Relaxed structures from a DFT study of interstitial H near the interface of pseudomorphic Al0.25Ga0.75N on GaN(0001)

They can include metastable forms and reference structures, such as a clean host or a free molecule. Learned potentials proposed many of the starting structures, and made any amorphous part.

A periodic cell (Al20Ga140HN160, net moment 1 μB), relaxed in r2SCAN:
321
Lattice="12.7344 0 0 0 11.0283 0 0 0 25.7721" pbc="T T T"
N 3.181 1.839 0.666
N 6.365 1.841 0.711
N 9.548 1.839 0.665
N 12.732 1.841 0.711
N 1.587 4.595 0.711
N 4.774 4.595 0.712
N 7.955 4.595 0.711
N 11.141 4.595 0.71
N 3.181 7.355 0.713
N 6.364 7.353 0.666
N 9.548 7.355 0.71
N 12.731 7.354 0.665
N 1.591 10.11 0.712
N 4.771 10.109 0.711
N 7.958 10.109 0.711
N 11.138 10.109 0.71
Ga 1.594 0.923 1.339
Ga 4.768 0.923 1.339
Ga 7.962 0.923 1.338
Ga 11.134 0.923 1.338
Ga 3.18 3.671 1.339
Ga 9.548 3.671 1.338
Ga 12.731 3.677 1.35
Ga 1.583 6.437 1.338
Ga 4.778 6.437 1.339
Ga 7.951 6.437 1.338
Ga 11.144 6.437 1.337
Ga 6.365 9.185 1.338
Ga 9.548 9.191 1.349
Ga 12.731 9.185 1.338
Ga 6.364 3.677 1.35
Ga 3.181 9.191 1.351
N 1.59 0.92 3.292
N 4.77 0.92 3.291
N 7.957 0.92 3.291
N 11.137 0.92 3.29
N 3.18 3.674 3.292
N 6.363 3.676 3.299
N 9.547 3.674 3.29
N 12.73 3.676 3.298
N 1.586 6.434 3.291
N 4.774 6.434 3.291
N 7.954 6.434 3.29
N 11.14 6.435 3.29
N 3.18 9.191 3.299
N 6.364 9.188 3.291
N 9.547 9.19 3.297
N 12.73 9.188 3.291
Ga 3.18 1.838 3.933
Ga 6.364 1.837 3.929
Ga 9.547 1.838 3.932
Ga 12.73 1.837 3.929
Ga 1.589 4.596 3.929
Ga 4.771 4.596 3.929
Ga 7.956 4.596 3.928
Ga 11.137 4.596 3.928
Ga 3.18 7.351 3.928
Ga 6.364 7.352 3.932
Ga 9.547 7.352 3.929
Ga 12.73 7.352 3.932
Ga 1.587 10.11 3.929
Ga 4.773 10.11 3.929
Ga 7.955 10.11 3.928
Ga 11.139 10.11 3.928
N 3.179 1.838 5.886
N 6.362 1.837 5.883
N 9.546 1.838 5.884
N 12.729 1.837 5.883
N 1.587 4.595 5.883
N 4.77 4.595 5.883
N 7.954 4.595 5.883
N 11.136 4.595 5.882
N 3.179 7.351 5.882
N 6.363 7.352 5.884
N 9.546 7.352 5.883
N 12.729 7.352 5.884
N 1.586 10.109 5.883
N 4.771 10.109 5.883
N 7.954 10.109 5.882
N 11.137 10.109 5.882
Ga 1.586 0.918 6.518
Ga 4.771 0.918 6.518
Ga 7.954 0.918 6.518
Ga 11.137 0.918 6.517
Ga 3.178 3.676 6.518
Ga 6.363 3.676 6.517
Ga 9.545 3.676 6.518
Ga 12.728 3.676 6.516
Ga 1.587 6.433 6.517
Ga 4.77 6.433 6.518
Ga 7.954 6.432 6.519
Ga 11.136 6.433 6.518
Ga 3.179 9.189 6.516
Ga 6.363 9.19 6.518
Ga 9.546 9.19 6.518
Ga 12.728 9.19 6.517
N 1.585 0.918 8.475
N 4.77 0.918 8.476
N 7.953 0.917 8.473
N 11.135 0.918 8.473
N 3.178 3.676 8.475
N 6.362 3.675 8.475
N 9.544 3.675 8.474
N 12.727 3.676 8.474
N 1.586 6.434 8.472
N 4.77 6.433 8.473
N 7.954 6.432 8.474
N 11.136 6.432 8.473
N 3.178 9.188 8.474
N 6.363 9.189 8.473
N 9.545 9.189 8.476
N 12.727 9.189 8.472
Ga 3.178 1.837 9.103
Ga 6.364 1.837 9.105
Ga 9.544 1.838 9.105
Ga 12.725 1.837 9.102
Ga 1.585 4.597 9.103
Ga 4.77 4.596 9.105
Ga 7.954 4.595 9.109
Ga 11.134 4.596 9.107
Ga 3.178 7.349 9.106
Ga 9.545 7.35 9.108
Ga 6.362 7.351 9.105
Ga 12.727 7.351 9.104
Ga 1.584 10.106 9.102
Ga 4.772 10.106 9.103
Ga 7.953 10.109 9.107
Ga 11.137 10.109 9.107
N 3.175 1.836 11.066
N 6.363 1.835 11.066
N 9.543 1.838 11.062
N 12.722 1.837 11.062
N 1.583 4.599 11.063
N 4.769 4.597 11.065
N 7.953 4.594 11.069
N 11.131 4.596 11.067
N 3.177 7.347 11.066
N 6.362 7.35 11.062
N 9.544 7.348 11.068
N 12.726 7.351 11.061
N 1.582 10.104 11.062
N 4.773 10.104 11.063
N 7.951 10.109 11.067
N 11.138 10.11 11.067
Ga 1.575 0.912 11.674
Ga 4.775 0.912 11.682
Ga 7.956 0.917 11.699
Ga 11.13 0.918 11.698
Ga 3.175 3.683 11.682
Ga 6.361 3.675 11.691
Ga 9.543 3.674 11.701
Ga 12.724 3.678 11.685
Ga 1.582 6.436 11.698
Ga 4.771 6.435 11.698
Ga 7.952 6.432 11.702
Ga 11.136 6.433 11.701
Ga 3.178 9.187 11.685
Ga 6.364 9.184 11.699
Ga 9.544 9.188 11.69
Ga 12.725 9.185 11.697
N 1.594 0.923 13.65
N 6.355 3.671 13.648
N 12.725 3.677 13.64
N 3.179 9.188 13.641
N 9.546 9.188 13.643
N 4.736 0.929 13.653
N 7.984 0.934 13.667
N 11.102 0.937 13.665
N 3.17 3.641 13.653
N 9.542 3.639 13.666
N 4.8 6.45 13.667
N 7.923 6.447 13.666
N 1.553 6.452 13.665
N 11.167 6.45 13.666
N 6.364 9.15 13.666
N 12.727 9.153 13.665
Al 3.149 1.82 14.14
Ga 6.365 1.83 14.269
Al 9.544 1.839 14.263
Ga 12.718 1.842 14.263
Ga 1.579 4.599 14.267
Ga 4.766 4.599 14.269
Ga 7.951 4.593 14.279
Ga 11.132 4.597 14.277
Ga 3.176 7.35 14.276
Al 6.365 7.348 14.264
Ga 9.545 7.351 14.279
Al 12.725 7.352 14.262
Ga 1.585 10.098 14.263
Ga 4.773 10.1 14.268
Ga 7.956 10.105 14.278
Ga 11.135 10.108 14.275
H 4.174 2.412 15.838
N 3.306 1.91 16.095
N 9.553 1.843 16.161
N 0.019 1.885 16.231
N 6.352 1.863 16.245
N 1.531 4.601 16.235
N 4.786 4.569 16.245
N 7.917 4.571 16.241
N 11.164 4.58 16.238
N 6.368 7.341 16.161
N 3.178 7.386 16.239
N 9.546 7.389 16.239
N 12.726 7.366 16.16
N 1.639 10.108 16.232
N 4.752 10.058 16.236
N 7.99 10.091 16.24
N 11.113 10.099 16.238
Ga 7.977 0.921 16.844
Ga 11.129 0.925 16.843
Ga 9.544 3.673 16.846
Al 12.718 3.69 16.844
Ga 4.784 6.445 16.845
Ga 7.955 6.43 16.846
Ga 11.141 6.441 16.844
Ga 1.568 6.464 16.848
Al 3.187 9.179 16.845
Ga 6.386 9.158 16.847
Al 9.552 9.19 16.84
Ga 12.725 9.186 16.844
Ga 4.856 0.81 16.918
Ga 1.525 0.885 16.872
Al 6.365 3.676 16.852
Ga 3.125 3.801 16.918
N 6.363 3.675 18.739
N 12.732 3.682 18.732
N 3.186 9.19 18.733
N 9.553 9.194 18.73
N 1.64 0.95 18.788
N 4.747 0.928 18.827
N 7.994 0.94 18.801
N 11.116 0.944 18.798
N 3.174 3.649 18.827
N 9.549 3.64 18.802
N 1.555 6.457 18.804
N 4.808 6.453 18.802
N 7.926 6.452 18.802
N 11.176 6.457 18.801
N 6.369 9.15 18.803
N 0.005 9.16 18.798
Al 3.191 1.844 19.42
Ga 6.381 1.85 19.426
Al 9.553 1.842 19.409
Ga 12.73 1.857 19.416
Ga 1.566 4.606 19.434
Ga 4.79 4.601 19.427
Ga 7.954 4.594 19.414
Ga 11.141 4.598 19.412
Ga 3.182 7.357 19.415
Al 6.37 7.35 19.412
Ga 9.55 7.362 19.41
Al 12.73 7.359 19.411
Ga 1.603 10.101 19.417
Ga 4.772 10.086 19.434
Ga 7.968 10.106 19.412
Ga 11.137 10.11 19.41
N 3.184 1.841 21.297
N 9.551 1.84 21.294
N 6.366 7.353 21.297
N 12.733 7.357 21.295
N 0.003 1.879 21.364
N 6.368 1.878 21.372
N 1.554 4.58 21.377
N 4.807 4.578 21.373
N 7.924 4.577 21.367
N 11.174 4.578 21.366
N 3.182 7.392 21.368
N 9.549 7.392 21.364
N 1.626 10.095 21.364
N 4.742 10.088 21.377
N 7.991 10.092 21.366
N 11.109 10.093 21.363
Ga 1.599 0.926 21.98
Ga 4.769 0.923 21.981
Ga 7.968 0.923 21.978
Ga 11.135 0.924 21.975
Ga 3.182 3.672 21.981
Al 6.368 3.678 21.981
Ga 9.549 3.67 21.975
Al 12.729 3.679 21.98
Ga 1.582 6.444 21.981
Ga 4.781 6.441 21.98
Ga 7.952 6.438 21.976
Ga 11.147 6.44 21.974
Al 3.182 9.19 21.981
Ga 6.371 9.181 21.98
Al 9.55 9.191 21.974
Ga 12.732 9.186 21.975
N 1.625 0.941 23.928
N 4.739 0.941 23.93
N 7.993 0.94 23.928
N 11.107 0.941 23.926
N 3.181 3.637 23.93
N 9.549 3.637 23.927
N 6.365 3.677 23.867
N 12.731 3.677 23.866
N 1.555 6.456 23.93
N 4.808 6.455 23.93
N 7.922 6.455 23.927
N 11.176 6.455 23.926
N -0.001 9.152 23.926
N 3.181 9.191 23.867
N 6.366 9.151 23.93
N 9.55 9.192 23.863
Al 3.182 1.839 24.545
Ga 6.367 1.844 24.536
Al 9.55 1.84 24.542
Ga 12.732 1.844 24.536
Ga 1.585 4.594 24.536
Ga 4.778 4.594 24.537
Ga 7.954 4.594 24.535
Ga 11.143 4.595 24.535
Ga 3.182 7.358 24.538
Al 6.366 7.353 24.544
Ga 9.549 7.358 24.533
Al 12.731 7.354 24.543
Ga 1.593 10.108 24.537
Ga 4.77 10.107 24.536
Ga 7.963 10.108 24.535
Ga 11.136 10.108 24.534

A periodic cell (Al20Ga140HN160, charge +1), relaxed in r2SCAN:
321
Lattice="12.7344 0 0 0 11.0283 0 0 0 25.7721" pbc="T T T"
N 0 1.84 0.716
N 3.184 1.838 0.67
N 6.368 1.84 0.714
N 9.551 1.838 0.67
N 1.59 4.595 0.716
N 4.778 4.595 0.715
N 7.958 4.595 0.714
N 11.144 4.595 0.715
N 0 7.353 0.671
N 3.184 7.354 0.716
N 6.368 7.353 0.668
N 9.551 7.355 0.714
N 1.594 10.109 0.716
N 4.775 10.109 0.715
N 7.961 10.109 0.713
N 11.141 10.109 0.716
Ga 1.597 0.922 1.342
Ga 4.771 0.922 1.341
Ga 7.964 0.922 1.341
Ga 11.137 0.923 1.343
Ga 3.184 3.671 1.342
Ga 9.55 3.671 1.341
Ga 1.587 6.437 1.342
Ga 4.781 6.437 1.341
Ga 7.954 6.437 1.341
Ga 11.147 6.437 1.341
Ga 0 9.185 1.342
Ga 6.368 9.184 1.341
Ga 0 3.677 1.354
Ga 6.367 3.676 1.353
Ga 3.184 9.191 1.353
Ga 9.55 9.191 1.353
N 1.592 0.92 3.297
N 4.772 0.92 3.296
N 7.96 0.92 3.295
N 11.139 0.92 3.297
N 3.182 3.674 3.296
N 6.366 3.676 3.302
N 9.549 3.674 3.296
N 12.733 3.676 3.304
N 1.589 6.434 3.296
N 4.776 6.434 3.295
N 7.956 6.434 3.295
N 11.143 6.434 3.296
N -0.001 9.188 3.296
N 3.182 9.19 3.303
N 6.366 9.188 3.295
N 9.549 9.19 3.303
Ga -0.001 1.837 3.932
Ga 3.183 1.838 3.935
Ga 6.366 1.837 3.931
Ga 9.549 1.838 3.935
Ga 1.591 4.595 3.932
Ga 4.774 4.595 3.931
Ga 7.958 4.595 3.931
Ga 11.14 4.595 3.931
Ga -0.001 7.352 3.934
Ga 3.183 7.351 3.931
Ga 6.366 7.352 3.935
Ga 9.549 7.351 3.931
Ga 1.59 10.109 3.932
Ga 4.775 10.109 3.931
Ga 7.957 10.109 3.931
Ga 11.142 10.109 3.932
N 3.181 1.837 5.89
N 6.364 1.837 5.887
N 9.548 1.837 5.89
N 12.732 1.837 5.889
N 1.59 4.594 5.888
N 4.773 4.594 5.887
N 7.956 4.594 5.887
N 11.14 4.594 5.888
N 3.182 7.351 5.888
N 6.364 7.351 5.889
N 9.548 7.35 5.887
N 12.732 7.351 5.889
N 1.589 10.108 5.888
N 4.774 10.108 5.887
N 7.956 10.108 5.887
N 11.14 10.108 5.888
Ga 1.589 0.918 6.521
Ga 4.773 0.917 6.52
Ga 7.955 0.917 6.519
Ga 11.14 0.918 6.52
Ga 3.181 3.675 6.52
Ga 6.364 3.675 6.52
Ga 9.547 3.676 6.518
Ga 12.732 3.675 6.52
Ga 1.59 6.432 6.52
Ga 4.772 6.431 6.521
Ga 7.956 6.432 6.52
Ga 11.139 6.432 6.519
Ga 3.182 9.189 6.52
Ga 6.364 9.189 6.52
Ga 9.547 9.188 6.519
Ga 12.732 9.189 6.519
N 1.588 0.917 8.48
N 4.772 0.917 8.478
N 7.953 0.917 8.476
N 11.138 0.917 8.48
N 3.18 3.674 8.478
N 6.362 3.674 8.48
N 9.545 3.676 8.476
N 12.73 3.675 8.482
N 1.589 6.431 8.477
N 4.771 6.431 8.478
N 7.954 6.431 8.477
N 11.138 6.432 8.476
N 3.181 9.188 8.479
N 6.363 9.188 8.478
N 9.545 9.187 8.478
N 12.731 9.187 8.476
Ga 3.182 1.837 9.105
Ga 6.362 1.835 9.109
Ga 9.542 1.838 9.1
Ga 12.73 1.835 9.107
Ga 1.591 4.595 9.107
Ga 4.77 4.594 9.11
Ga 7.954 4.595 9.108
Ga 11.135 4.596 9.104
Ga 3.181 7.349 9.109
Ga 9.545 7.348 9.108
Ga 12.731 7.349 9.105
Ga 6.363 7.35 9.107
Ga 1.588 10.105 9.105
Ga 4.773 10.108 9.109
Ga 7.953 10.108 9.108
Ga 11.139 10.104 9.102
N 3.181 1.836 11.064
N 6.361 1.834 11.07
N 9.539 1.839 11.059
N 12.727 1.832 11.076
N 1.592 4.596 11.069
N 4.767 4.593 11.071
N 7.954 4.595 11.069
N 11.131 4.597 11.065
N 3.18 7.346 11.07
N 6.362 7.35 11.065
N 9.544 7.346 11.068
N 12.73 7.348 11.064
N 1.587 10.104 11.067
N 4.774 10.108 11.07
N 7.951 10.109 11.069
N 11.139 10.101 11.064
Ga 1.597 0.911 11.684
Ga 4.771 0.916 11.701
Ga 7.951 0.917 11.7
Ga 11.121 0.909 11.669
Ga 3.179 3.672 11.703
Ga 6.361 3.674 11.691
Ga 9.543 3.675 11.698
Ga 12.727 3.686 11.672
Ga 1.587 6.434 11.7
Ga 4.774 6.431 11.703
Ga 7.951 6.431 11.702
Ga 11.138 6.434 11.7
Ga 3.183 9.185 11.69
Ga 6.362 9.185 11.702
Ga 9.542 9.185 11.687
Ga 12.731 9.183 11.696
N 11.08 0.918 13.647
N 6.36 3.674 13.643
N 12.722 3.677 13.634
N 3.18 9.187 13.644
N 9.544 9.186 13.641
N 1.612 0.931 13.661
N 4.739 0.932 13.668
N 7.982 0.936 13.667
N 3.173 3.634 13.673
N 9.545 3.64 13.665
N 1.556 6.448 13.667
N 4.803 6.447 13.668
N 7.923 6.449 13.666
N 11.169 6.45 13.666
N 6.364 9.152 13.667
N 12.731 9.151 13.665
Ga 12.69 1.817 14.129
Al 3.183 1.83 14.261
Ga 6.361 1.839 14.276
Al 9.535 1.841 14.254
Ga 1.586 4.599 14.273
Ga 4.77 4.592 14.281
Ga 7.95 4.595 14.278
Ga 11.13 4.599 14.275
Ga 3.183 7.347 14.278
Al 6.363 7.35 14.268
Ga 9.543 7.349 14.276
Al 12.73 7.348 14.266
Ga 1.59 10.099 14.272
Ga 4.774 10.104 14.28
Ga 7.953 10.107 14.277
Ga 11.136 10.092 14.263
H 0.99 2.385 15.864
N 3.169 1.828 16.17
N 9.575 1.849 16.156
N 6.373 1.877 16.236
N 0.111 1.953 16.194
N 1.548 4.572 16.244
N 4.8 4.57 16.241
N 7.923 4.579 16.238
N 11.15 4.6 16.239
N 12.732 7.349 16.164
N 3.188 7.375 16.237
N 6.366 7.352 16.164
N 9.546 7.398 16.236
N 1.631 10.056 16.237
N 4.746 10.09 16.241
N 7.994 10.098 16.237
N 11.128 10.1 16.23
Ga 4.786 0.919 16.847
Ga 7.961 0.923 16.845
Al 6.365 3.678 16.843
Ga 1.591 6.444 16.849
Ga 4.787 6.43 16.848
Ga 7.949 6.44 16.847
Al 3.203 9.165 16.845
Ga 6.371 9.182 16.846
Al 9.545 9.191 16.84
Ga 1.696 0.806 16.928
Ga 11.067 0.879 16.864
Ga 3.187 3.672 16.861
Ga 9.538 3.685 16.853
Al 12.691 3.787 16.901
Ga 11.135 6.459 16.851
Ga 0.005 9.166 16.854
N 6.368 3.678 18.732
N 3.188 9.189 18.734
N 9.559 9.2 18.728
N 1.634 0.928 18.833
N 4.747 0.94 18.801
N 8.002 0.944 18.797
N 11.131 0.952 18.781
N 3.182 3.638 18.809
N 9.551 3.644 18.803
N 12.728 3.69 18.757
N 1.56 6.454 18.803
N 4.811 6.452 18.802
N 7.929 6.457 18.801
N 11.175 6.459 18.804
N 0.005 9.153 18.804
N 6.372 9.155 18.8
Al 3.2 1.843 19.428
Ga 6.374 1.849 19.414
Al 9.553 1.849 19.412
Ga 0.011 1.856 19.424
Ga 1.595 4.601 19.429
Ga 4.786 4.594 19.417
Ga 7.95 4.598 19.415
Ga 11.135 4.606 19.434
Al 0.001 7.351 19.417
Ga 3.19 7.357 19.418
Al 6.37 7.355 19.411
Ga 9.55 7.366 19.415
Ga 1.605 10.084 19.441
Ga 4.776 10.106 19.415
Ga 7.968 10.11 19.412
Ga 11.145 10.102 19.418
N 3.189 1.84 21.306
N 9.559 1.84 21.293
N 0.002 7.354 21.3
N 6.37 7.354 21.296
N 0.005 1.879 21.367
N 6.372 1.877 21.365
N 1.562 4.579 21.374
N 4.811 4.577 21.369
N 7.928 4.578 21.367
N 11.175 4.581 21.377
N 3.186 7.391 21.369
N 9.553 7.395 21.367
N 1.628 10.088 21.38
N 4.745 10.092 21.367
N 7.995 10.094 21.364
N 11.114 10.096 21.364
Ga 1.604 0.924 21.985
Ga 4.776 0.923 21.982
Ga 7.97 0.925 21.977
Ga 11.139 0.926 21.983
Al 0.002 3.681 21.983
Ga 3.188 3.672 21.985
Al 6.37 3.678 21.979
Ga 9.55 3.67 21.982
Ga 1.588 6.441 21.984
Ga 4.786 6.439 21.979
Ga 7.954 6.44 21.978
Ga 11.149 6.443 21.984
Ga 0.001 9.182 21.985
Al 3.19 9.189 21.984
Ga 6.371 9.184 21.977
Al 9.552 9.194 21.977
N 1.628 0.94 23.933
N 4.743 0.94 23.931
N 7.997 0.941 23.928
N 11.11 0.941 23.931
N 3.185 3.637 23.933
N 9.551 3.636 23.931
N 0.001 3.677 23.869
N 6.369 3.677 23.867
N 1.558 6.455 23.933
N 4.812 6.454 23.93
N 7.926 6.455 23.929
N 11.178 6.456 23.933
N 0 9.151 23.933
N 3.186 9.191 23.871
N 6.37 9.152 23.928
N 9.553 9.193 23.865
Ga 0.002 1.844 24.541
Al 3.186 1.839 24.548
Ga 6.37 1.844 24.538
Al 9.552 1.839 24.547
Ga 1.589 4.594 24.54
Ga 4.782 4.594 24.539
Ga 7.956 4.595 24.538
Ga 11.147 4.594 24.539
Al 0.001 7.353 24.549
Ga 3.186 7.357 24.54
Al 6.369 7.354 24.545
Ga 9.551 7.359 24.538
Ga 1.598 10.107 24.54
Ga 4.775 10.108 24.539
Ga 7.965 10.109 24.537
Ga 11.139 10.108 24.54

A periodic cell (Al20Ga140HN160, charge +1), relaxed in r2SCAN:
321
Lattice="12.7344 0 0 0 11.0283 0 0 0 25.7721" pbc="T T T"
N 0.001 1.839 0.715
N 3.185 1.837 0.67
N 6.369 1.839 0.715
N 9.553 1.837 0.668
N 1.591 4.593 0.716
N 4.778 4.593 0.716
N 7.959 4.593 0.713
N 11.146 4.593 0.713
N 0.001 7.351 0.671
N 3.185 7.352 0.717
N 6.368 7.352 0.669
N 9.552 7.354 0.713
N 1.595 10.107 0.716
N 4.776 10.107 0.717
N 7.962 10.108 0.714
N 11.142 10.108 0.715
Ga 1.598 0.921 1.343
Ga 4.772 0.922 1.343
Ga 7.966 0.921 1.341
Ga 11.138 0.922 1.342
Ga 3.185 3.669 1.342
Ga 9.552 3.669 1.34
Ga 1.587 6.435 1.343
Ga 4.782 6.435 1.343
Ga 7.955 6.436 1.34
Ga 11.148 6.435 1.341
Ga 0.001 9.184 1.342
Ga 6.369 9.183 1.342
Ga 0 3.676 1.354
Ga 6.369 3.676 1.353
Ga 3.185 9.189 1.355
Ga 9.551 9.19 1.353
N 1.592 0.92 3.296
N 4.772 0.92 3.296
N 7.96 0.92 3.295
N 11.14 0.921 3.296
N -0.001 3.676 3.303
N 3.182 3.674 3.296
N 6.366 3.676 3.302
N 9.549 3.674 3.294
N 1.589 6.434 3.296
N 4.776 6.434 3.296
N 7.956 6.435 3.294
N 11.143 6.434 3.294
N -0.001 9.189 3.295
N 3.182 9.191 3.304
N 6.366 9.188 3.296
N 9.55 9.191 3.302
Ga -0.001 1.838 3.932
Ga 3.182 1.838 3.936
Ga 6.366 1.838 3.932
Ga 9.549 1.838 3.934
Ga 1.591 4.596 3.932
Ga 4.773 4.596 3.932
Ga 7.958 4.596 3.93
Ga 11.14 4.596 3.931
Ga 3.183 7.352 3.932
Ga 6.366 7.353 3.935
Ga 9.549 7.352 3.93
Ga 12.733 7.353 3.934
Ga 1.59 10.11 3.932
Ga 4.775 10.11 3.932
Ga 7.957 10.11 3.931
Ga 11.142 10.11 3.931
N 3.18 1.839 5.89
N 6.363 1.839 5.887
N 9.547 1.839 5.888
N 12.731 1.839 5.888
N 1.589 4.597 5.888
N 4.772 4.597 5.887
N 7.955 4.597 5.885
N 11.139 4.597 5.886
N 3.181 7.354 5.888
N 6.364 7.353 5.889
N 9.547 7.353 5.885
N 12.732 7.354 5.888
N 1.589 10.111 5.888
N 4.772 10.111 5.888
N 7.955 10.111 5.886
N 11.14 10.111 5.887
Ga 1.588 0.92 6.521
Ga 4.772 0.92 6.521
Ga 7.954 0.92 6.519
Ga 11.139 0.92 6.519
Ga 3.181 3.677 6.52
Ga 6.363 3.677 6.52
Ga 9.546 3.679 6.517
Ga 12.731 3.678 6.52
Ga 1.589 6.435 6.519
Ga 4.772 6.434 6.521
Ga 7.955 6.434 6.519
Ga 11.138 6.436 6.518
Ga 3.18 9.192 6.521
Ga 6.364 9.192 6.521
Ga 9.546 9.191 6.518
Ga 12.732 9.192 6.519
N 1.586 0.921 8.48
N 4.769 0.921 8.479
N 7.95 0.92 8.475
N 11.136 0.921 8.477
N 3.179 3.677 8.477
N 6.361 3.678 8.479
N 9.543 3.68 8.472
N 12.728 3.68 8.48
N 1.588 6.437 8.476
N 4.77 6.434 8.478
N 7.953 6.435 8.476
N 11.137 6.439 8.473
N 3.179 9.193 8.482
N 6.361 9.192 8.477
N 9.544 9.193 8.476
N 12.731 9.193 8.476
Ga 3.178 1.84 9.108
Ga 6.36 1.839 9.109
Ga 9.541 1.842 9.099
Ga 12.728 1.84 9.106
Ga 1.59 4.6 9.103
Ga 4.769 4.597 9.11
Ga 7.953 4.599 9.107
Ga 11.131 4.602 9.1
Ga 3.179 7.353 9.109
Ga 6.362 7.354 9.107
Ga 9.544 7.354 9.106
Ga 12.729 7.355 9.104
Ga 1.586 10.112 9.11
Ga 4.772 10.112 9.11
Ga 7.952 10.112 9.107
Ga 11.138 10.109 9.102
N 3.175 1.84 11.07
N 6.357 1.838 11.07
N 9.536 1.845 11.054
N 12.723 1.842 11.072
N 1.593 4.603 11.063
N 4.764 4.597 11.071
N 7.951 4.6 11.067
N 11.125 4.607 11.058
N 3.179 7.352 11.07
N 6.361 7.354 11.064
N 9.541 7.355 11.066
N 12.729 7.356 11.062
N 1.585 10.114 11.074
N 4.773 10.113 11.071
N 7.949 10.114 11.068
N 11.138 10.108 11.062
Ga 1.585 0.923 11.695
Ga 4.767 0.92 11.702
Ga 7.95 0.923 11.697
Ga 11.119 0.918 11.674
Ga 3.176 3.677 11.703
Ga 6.359 3.679 11.689
Ga 9.54 3.679 11.695
Ga 12.723 3.698 11.662
Ga 1.584 6.439 11.699
Ga 4.773 6.434 11.701
Ga 7.95 6.437 11.7
Ga 11.134 6.443 11.696
Ga 3.181 9.191 11.69
Ga 6.362 9.189 11.702
Ga 9.542 9.193 11.687
Ga 12.727 9.191 11.698
N 11.079 0.932 13.638
N 6.358 3.678 13.642
N 12.715 3.712 13.609
N 3.18 9.191 13.646
N 9.545 9.197 13.64
N 1.594 0.947 13.681
N 4.732 0.936 13.673
N 7.979 0.94 13.663
N 3.17 3.635 13.676
N 9.541 3.645 13.662
N 4.803 6.447 13.666
N 1.554 6.454 13.665
N 7.923 6.454 13.664
N 11.164 6.468 13.659
N 6.363 9.154 13.668
N 12.731 9.16 13.669
Ga 12.676 1.87 14.156
Al 3.171 1.833 14.258
Ga 6.362 1.842 14.268
Al 9.534 1.844 14.258
Ga 1.58 4.6 14.27
Ga 4.768 4.592 14.279
Ga 7.949 4.6 14.276
Ga 11.121 4.618 14.265
Ga 3.182 7.344 14.269
Al 6.363 7.351 14.266
Ga 9.54 7.362 14.275
Al 12.728 7.356 14.264
Ga 1.588 10.109 14.26
Ga 4.775 10.106 14.277
Ga 7.954 10.113 14.276
Ga 11.136 10.111 14.268
N 12.573 2.028 16.131
N 3.194 1.819 16.175
N 9.561 1.845 16.158
N 6.386 1.878 16.232
N 1.547 4.57 16.236
N 4.796 4.555 16.241
N 7.918 4.581 16.236
N 11.127 4.633 16.227
N 3.195 7.344 16.231
N 6.365 7.346 16.163
N 0 7.353 16.164
N 9.538 7.409 16.234
N 1.655 10.015 16.235
N 4.749 10.082 16.245
N 7.992 10.099 16.236
N 11.127 10.097 16.235
H 0.839 1.887 16.252
Ga 7.979 0.924 16.844
Al 6.367 3.677 16.843
Ga 9.536 3.681 16.843
Al 12.671 3.798 16.849
Ga 1.585 6.434 16.846
Ga 4.795 6.411 16.846
Ga 7.953 6.439 16.844
Ga 11.126 6.472 16.847
Al 3.232 9.108 16.842
Ga 6.383 9.173 16.847
Al 9.549 9.199 16.839
Ga 4.845 0.911 16.851
Ga 11.111 0.905 16.853
Ga 3.172 3.673 16.862
Ga 12.727 9.167 16.858
Ga 1.986 0.64 17.029
N 6.37 3.672 18.733
N 12.732 3.681 18.724
N 3.191 9.181 18.732
N 9.558 9.195 18.73
N 4.751 0.934 18.803
N 8.002 0.938 18.799
N 11.125 0.938 18.793
N 3.183 3.632 18.81
N 9.553 3.638 18.797
N 1.561 6.449 18.801
N 4.814 6.445 18.801
N 7.93 6.452 18.8
N 11.175 6.456 18.802
N 0.005 9.148 18.808
N 6.374 9.149 18.802
N 1.656 0.912 18.851
Ga 6.384 1.846 19.419
Al 9.557 1.841 19.409
Ga 0 1.853 19.404
Ga 1.588 4.592 19.419
Ga 4.789 4.59 19.418
Ga 7.955 4.593 19.413
Ga 11.139 4.598 19.419
Al 0 7.343 19.416
Ga 3.192 7.343 19.42
Al 6.373 7.349 19.411
Ga 9.55 7.362 19.415
Ga 4.781 10.097 19.42
Ga 7.971 10.106 19.413
Ga 11.14 10.102 19.419
Al 3.219 1.851 19.452
Ga 1.601 10.053 19.466
N 3.195 1.837 21.318
N 9.56 1.836 21.293
N 0.004 7.349 21.299
N 6.371 7.35 21.297
N 0.012 1.873 21.353
N 6.374 1.873 21.369
N 1.563 4.574 21.368
N 4.812 4.573 21.369
N 7.93 4.574 21.365
N 11.179 4.574 21.366
N 3.188 7.386 21.369
N 9.555 7.39 21.367
N 1.63 10.08 21.392
N 4.747 10.087 21.37
N 7.997 10.089 21.365
N 11.116 10.089 21.368
Ga 1.605 0.921 21.987
Ga 4.782 0.917 21.989
Ga 7.974 0.921 21.978
Ga 11.143 0.922 21.977
Al 0.004 3.674 21.977
Ga 3.189 3.672 21.989
Al 6.373 3.674 21.98
Ga 9.553 3.666 21.978
Ga 1.588 6.435 21.983
Ga 4.789 6.434 21.981
Ga 7.956 6.435 21.978
Ga 11.151 6.435 21.98
Al 3.195 9.182 21.991
Ga 6.375 9.179 21.979
Al 9.554 9.189 21.979
Ga 12.731 9.174 21.992
N 1.63 0.937 23.933
N 4.746 0.936 23.936
N 7.999 0.938 23.929
N 11.113 0.939 23.927
N 3.186 3.635 23.935
N 9.553 3.634 23.928
N 0.003 3.673 23.864
N 6.37 3.674 23.867
N 1.56 6.451 23.932
N 4.814 6.451 23.931
N 7.927 6.452 23.929
N 11.18 6.451 23.93
N 0.002 9.147 23.936
N 6.371 9.148 23.93
N 3.189 9.187 23.875
N 9.554 9.19 23.866
Ga 0.003 1.842 24.541
Al 3.188 1.837 24.549
Ga 6.373 1.842 24.54
Al 9.555 1.837 24.545
Ga 1.589 4.591 24.54
Ga 4.784 4.592 24.541
Ga 7.958 4.592 24.537
Ga 11.149 4.591 24.537
Al 0.002 7.349 24.549
Ga 3.187 7.353 24.542
Al 6.371 7.351 24.546
Ga 9.553 7.356 24.537
Ga 1.599 10.104 24.542
Ga 4.777 10.104 24.543
Ga 7.966 10.106 24.538
Ga 11.14 10.107 24.54
